Relaxed crystal structures

K3SbTe4 (I-43m), relaxed in r2SCAN:
{"group": "I-43m", "cell": {"a": 8.566}, "sites": [["K", "6b", 0, 0.5, 0.5], ["Sb", "2a", 0, 0, 0], ["Te", "8c", 0.1851, 0.1851, 0.1851]]}

SbCl3 (I-43m), relaxed in r2SCAN:
{"group": "I-43m", "cell": {"a": 11.606}, "sites": [["Sb", "8c", 0.2662, 0.2662, 0.2662], ["Cl", "24g", 0.278, 0.278, 0.0634]]}

Sb3S2Cl5 (I-43m), relaxed in r2SCAN:
{"group": "I-43m", "cell": {"a": 9.908}, "sites": [["Sb", "12e", 0.3043, 0, 0], ["S", "8c", 0.1389, 0.1389, 0.1389], ["Cl", "8c", 0.3187, 0.3187, 0.3187], ["Cl", "12d", 0.25, 0.5, 0]]}

Li3SbS4 (I-43m), relaxed in r2SCAN:
{"group": "I-43m", "cell": {"a": 6.86}, "sites": [["Li", "6b", 0, 0.5, 0.5], ["Sb", "2a", 0, 0, 0], ["S", "8c", 0.1961, 0.1961, 0.1961]]}
